Relaxed structures: I41/amd Sn(101) on I4/mmm TiAl3(001)

6 cells of Sn(101) on 8 of TiAl3(001), with [11-1] along [120]; the film is strained by +3.8% and −3.6% in the plane and +0.2% along its normal. The learned potential PET-MAD placed the film on the substrate, for up to three pairs of terminations. DFT then relaxed up to 6 Å on each side of the interface, with the rest of the substrate held and the rest of the film rigid, and the same atoms of each slab alone.

The interface (Al72Sn60Ti24), relaxed in r2SCAN+rVV10:
156
Lattice="3.8156 7.6313 0 -11.4469 7.6313 0 0 0 38.4" pbc="T T F"
Al 0 1.908 7.011
Al -5.726 3.818 7.011
Al -1.91 3.818 7.011
Al 1.906 3.818 7.011
Al -7.631 5.724 7.011
Al -3.816 5.724 7.011
Al 0 5.724 7.011
Al -9.541 7.633 7.011
Al -5.726 7.633 7.011
Al -1.91 7.633 7.011
Al 1.906 7.633 7.011
Al -7.631 9.539 7.011
Al -3.816 9.539 7.011
Al 0 9.539 7.011
Al -5.726 11.449 7.011
Al -7.631 13.355 7.011
Al -1.908 1.908 9.11
Ti -3.815 3.814 9.051
Ti 0.001 3.814 9.051
Al -5.724 5.723 9.11
Al -1.908 5.723 9.11
Al 1.907 5.723 9.11
Ti -11.446 7.63 9.051
Ti -7.63 7.63 9.051
Ti -3.815 7.63 9.051
Ti 0.001 7.63 9.051
Al -9.54 9.539 9.11
Al -5.724 9.539 9.11
Al -1.908 9.539 9.11
Ti -7.63 11.446 9.051
Ti -3.815 11.446 9.051
Al -5.724 13.354 9.11
Al 0 1.907 11.197
Al -5.724 3.816 11.196
Al -1.909 3.816 11.196
Al 1.907 3.816 11.196
Al -7.632 5.723 11.197
Al -3.816 5.723 11.197
Al 0 5.723 11.197
Al -9.54 7.632 11.196
Al -5.724 7.632 11.196
Al -1.909 7.632 11.196
Al 1.907 7.632 11.196
Al -7.632 9.538 11.197
Al -3.816 9.538 11.197
Al 0 9.538 11.197
Al -5.724 11.447 11.196
Al -7.632 13.354 11.197
Ti -1.905 1.909 13.314
Al -3.816 3.818 13.308
Al 0 3.814 13.31
Ti -5.722 5.727 13.32
Ti -1.908 5.719 13.316
Ti 1.912 5.716 13.327
Al -7.63 7.631 13.317
Al -3.816 7.632 13.316
Al 0.001 7.627 13.309
Al 3.816 7.629 13.314
Ti -9.537 9.539 13.327
Ti -5.727 9.545 13.326
Ti -1.91 9.542 13.32
Al -7.629 11.447 13.328
Al -3.819 11.454 13.318
Ti -5.727 13.357 13.328
Al -0.012 1.9 15.43
Al -5.726 3.845 15.427
Al -1.909 3.822 15.432
Al -7.621 5.737 15.45
Al -3.805 5.721 15.442
Al -0.007 5.704 15.424
Al -9.542 7.628 15.432
Al -5.706 7.625 15.428
Al -1.905 7.615 15.43
Al 1.89 7.625 15.408
Al -3.811 9.548 15.425
Al -0.01 9.556 15.404
Al -9.538 11.438 15.44
Al -7.617 9.545 15.451
Al -5.719 11.468 15.451
Al -7.639 13.354 15.46
Al -1.947 1.899 17.382
Al 1.863 5.715 17.423
Al -9.557 9.514 17.398
Al -5.679 9.55 17.412
Al -1.916 9.565 17.395
Al -5.693 5.739 17.517
Al -1.879 5.708 17.538
Ti -0.012 7.644 17.536
Al -5.734 13.398 17.463
Ti -3.813 3.838 17.616
Ti -0.024 3.771 17.645
Ti -3.778 7.605 17.599
Ti 3.754 7.629 17.629
Ti -7.593 7.654 17.601
Ti -3.799 11.492 17.621
Ti -7.641 11.444 17.719
Sn -7.668 5.97 19.831
Sn -1.744 7.894 19.759
Sn -2.006 11.017 19.842
Sn 0.187 1.708 19.895
Sn -2.376 3.09 19.937
Sn 1.656 4.296 19.89
Sn 1.405 7.505 19.895
Sn -5.353 8.068 19.864
Sn -8.1 9.318 19.865
Sn -5.586 11.187 19.868
Sn -7.272 13.615 19.95
Sn -3.752 5.662 20.041
Sn -1.605 7.406 22.618
Sn -5.198 9.943 22.562
Sn -7.377 5.928 22.718
Sn 0.406 1.05 22.754
Sn -3.169 3.199 22.814
Sn -9.213 12.035 22.796
Sn 1.317 7.97 22.859
Sn -8.122 9.277 22.865
Sn -2.36 10.858 22.856
Sn -4.545 6.95 23.005
Sn -6.587 13.472 23.052
Sn -0.703 4.686 23.311
Sn -0.081 2.474 25.325
Sn -3.896 5.018 25.325
Sn 1.827 6.29 25.325
Sn -7.712 7.562 25.325
Sn -1.989 8.834 25.325
Sn -5.804 11.377 25.325
Sn -3.026 2.196 26.011
Sn -6.842 4.739 26.011
Sn -1.119 6.011 26.011
Sn -10.658 7.283 26.011
Sn -4.934 8.555 26.011
Sn -8.75 11.099 26.011
Sn -0.556 3.9 28.159
Sn -4.372 6.444 28.159
Sn 1.352 7.716 28.159
Sn -8.187 8.988 28.159
Sn -2.464 10.259 28.159
Sn -6.28 12.803 28.159
Sn 0.315 1.068 28.802
Sn -3.501 3.612 28.802
Sn 2.223 4.884 28.802
Sn -7.316 6.156 28.802
Sn -1.593 7.428 28.802
Sn -5.409 9.972 28.802
Sn -0.99 5.269 30.883
Sn -4.805 7.812 30.883
Sn 0.918 9.084 30.883
Sn -8.621 10.356 30.883
Sn -2.898 11.628 30.883
Sn -6.713 14.172 30.883
Sn -0.128 2.481 31.476
Sn -3.944 5.025 31.476
Sn 1.78 6.297 31.476
Sn -7.759 7.568 31.476
Sn -2.036 8.84 31.476
Sn -5.851 11.384 31.476

The strained slab of I41/amd Sn(101) alone (Sn60), relaxed in r2SCAN+rVV10:
60
Lattice="3.8156 7.6313 0 -11.4469 7.6313 0 0 0 25.6" pbc="T T F"
Sn -6.954 5.07 6.699
Sn -4.926 8.751 7.078
Sn -1.235 5.742 7.298
Sn -7.851 8.045 7.278
Sn 0.7 9.522 7.33
Sn -0.328 2.936 7.433
Sn -8.741 10.885 7.387
Sn -6.877 14.72 7.367
Sn 1.574 6.712 7.502
Sn -5.922 11.878 7.463
Sn -4.232 5.861 7.688
Sn -2.25 9.91 7.72
Sn -7.321 6.191 9.592
Sn -3.575 3.709 9.73
Sn -1.704 7.577 9.661
Sn 0.242 1.231 9.804
Sn -5.417 10.029 9.783
Sn 2.212 4.994 9.855
Sn -0.731 4.596 10.256
Sn 1.139 8.365 10.312
Sn -8.345 9.646 10.313
Sn -6.41 13.53 10.325
Sn -4.606 7.155 10.441
Sn -2.697 11.014 10.518
Sn -0.127 2.524 12.545
Sn -3.943 5.068 12.545
Sn 1.78 6.34 12.545
Sn -7.759 7.612 12.545
Sn -2.035 8.884 12.545
Sn -5.851 11.428 12.545
Sn -3.073 2.246 13.231
Sn -6.889 4.79 13.231
Sn -1.165 6.061 13.231
Sn -10.704 7.333 13.231
Sn -4.981 8.605 13.231
Sn -8.796 11.149 13.231
Sn -0.603 3.95 15.379
Sn -4.418 6.494 15.379
Sn 1.305 7.766 15.379
Sn -8.234 9.038 15.379
Sn -2.511 10.31 15.379
Sn -6.326 12.853 15.379
Sn 0.268 1.119 16.021
Sn -3.547 3.662 16.021
Sn 2.176 4.934 16.021
Sn -7.363 6.206 16.021
Sn -1.64 7.478 16.021
Sn -5.455 10.022 16.021
Sn -1.036 5.319 18.103
Sn -4.852 7.863 18.103
Sn 0.871 9.134 18.103
Sn -8.668 10.406 18.103
Sn -2.944 11.678 18.103
Sn -6.76 14.222 18.103
Sn -0.175 2.531 18.696
Sn -3.99 5.075 18.696
Sn 1.733 6.347 18.696
Sn -7.806 7.619 18.696
Sn -2.082 8.891 18.696
Sn -5.898 11.434 18.696

The interface (Al72Sn60Ti24), relaxed in r2SCAN+rVV10:
156
Lattice="3.8156 7.6313 0 -11.4469 7.6313 0 0 0 38.4" pbc="T T F"
Al -3.818 3.811 6.886
Al -0.002 3.811 6.886
Al -7.633 7.627 6.886
Al -3.818 7.627 6.886
Al -0.002 7.627 6.886
Al 3.814 7.626 6.886
Al -7.633 11.442 6.886
Al -3.818 11.442 6.886
Ti -1.91 1.902 6.99
Ti -5.726 5.718 6.99
Ti -1.91 5.718 6.99
Ti 1.906 5.718 6.99
Ti -9.541 9.534 6.99
Ti -5.726 9.534 6.99
Ti -1.91 9.534 6.99
Ti -5.726 13.349 6.99
Al -0.001 1.909 9.036
Al -1.912 3.814 9.035
Al 1.904 3.814 9.035
Al -7.633 5.724 9.036
Al -3.817 5.724 9.036
Al -0.001 5.724 9.036
Al -9.543 7.63 9.035
Al -5.727 7.63 9.035
Al -1.912 7.63 9.035
Al 1.904 7.63 9.035
Al -7.633 9.54 9.036
Al -3.817 9.54 9.036
Al -0.001 9.54 9.036
Al -5.727 11.445 9.035
Al -1.912 11.445 9.035
Al -7.633 13.356 9.036
Ti 0 0 11.237
Al -1.909 1.908 11.174
Ti -3.816 3.816 11.237
Ti 0 3.816 11.237
Al -5.725 5.723 11.174
Al -1.909 5.723 11.174
Al 1.906 5.723 11.174
Ti -7.632 7.631 11.237
Ti -3.816 7.631 11.237
Ti 0 7.631 11.237
Al -9.54 9.539 11.174
Al -5.725 9.539 11.174
Al -1.909 9.539 11.174
Ti -7.632 11.447 11.237
Ti -3.816 11.447 11.237
Al -5.725 13.355 11.174
Al 0.003 1.913 13.335
Al -1.914 3.817 13.343
Al -0.001 5.718 13.338
Al -9.524 7.63 13.341
Al 1.909 7.622 13.339
Al -7.627 9.542 13.347
Al -0.003 9.528 13.34
Al -1.912 11.44 13.348
Al -9.533 11.451 13.344
Al -7.622 13.349 13.342
Al -7.628 5.721 13.355
Al -3.824 5.723 13.354
Al -5.725 7.629 13.358
Al -1.913 7.623 13.353
Al -3.815 9.53 13.353
Al -5.715 11.445 13.351
Al -3.831 3.805 15.405
Al 0.005 3.831 15.395
Al -11.423 7.625 15.365
Al -7.623 7.637 15.448
Al 0.001 7.599 15.405
Al -3.807 11.432 15.431
Al -7.616 11.451 15.434
Ti -1.911 1.904 15.468
Ti -5.737 5.714 15.539
Ti -1.923 5.721 15.527
Ti 1.93 5.707 15.532
Al -3.829 7.618 15.464
Ti -5.725 9.538 15.514
Ti -1.895 9.504 15.501
Ti -9.535 9.556 15.469
Ti -5.706 13.364 15.508
Al 0.011 1.931 17.39
Al -1.936 3.807 17.444
Al 1.966 7.631 17.396
Al -7.631 5.715 17.542
Al -3.835 5.713 17.543
Al 0.006 5.7 17.53
Al -9.527 7.663 17.477
Al -3.814 9.52 17.496
Al 0.025 9.483 17.478
Al -7.647 9.556 17.495
Al -5.714 11.439 17.483
Al -1.911 11.393 17.499
Al -5.716 7.632 17.597
Al -1.925 7.605 17.564
Al -9.524 11.44 17.576
Al -7.581 13.343 17.553
Sn -0.35 3.479 19.744
Sn -0.029 0.268 19.762
Sn 0.603 7.534 19.786
Sn -3.577 3.371 19.874
Sn -2.768 10.327 20.04
Sn -8.579 8.834 20.068
Sn -5.6 9.266 20.071
Sn -6.516 12.183 20.128
Sn -4.753 6.118 20.242
Sn -7.755 6.003 20.369
Sn -2.187 7.427 20.516
Sn 2.022 4.891 20.631
Sn 0.692 9.183 22.541
Sn -3.315 11.709 22.649
Sn -1.442 5.369 22.698
Sn -9.037 10.349 22.683
Sn -7.116 14.322 22.744
Sn -5.164 8.055 22.785
Sn 1.356 6.341 23.347
Sn -2.262 8.869 23.302
Sn -0.488 2.573 23.413
Sn -4.395 5.132 23.384
Sn -8.091 7.553 23.354
Sn -6.266 11.442 23.352
Sn 0.118 0.396 25.461
Sn -3.698 2.94 25.461
Sn 2.026 4.212 25.461
Sn -7.513 5.484 25.461
Sn -1.79 6.756 25.461
Sn -5.606 9.3 25.461
Sn -0.92 3.934 26.146
Sn -4.736 6.477 26.146
Sn 0.988 7.749 26.146
Sn -8.551 9.021 26.146
Sn -2.828 10.293 26.146
Sn -6.643 12.837 26.146
Sn -0.357 1.822 28.295
Sn -4.173 4.366 28.295
Sn 1.55 5.638 28.295
Sn -7.989 6.91 28.295
Sn -2.265 8.182 28.295
Sn -6.081 10.726 28.295
Sn -1.394 5.35 28.937
Sn -5.21 7.894 28.937
Sn 0.513 9.166 28.937
Sn -9.026 10.438 28.937
Sn -3.302 11.709 28.937
Sn -7.118 14.253 28.937
Sn -0.791 3.191 31.019
Sn -4.607 5.735 31.019
Sn 1.117 7.007 31.019
Sn -8.422 8.278 31.019
Sn -2.699 9.55 31.019
Sn -6.515 12.094 31.019
Sn 0.071 0.403 31.612
Sn -3.745 2.947 31.612
Sn 1.978 4.219 31.612
Sn -7.561 5.491 31.612
Sn -1.837 6.763 31.612
Sn -5.653 9.306 31.612
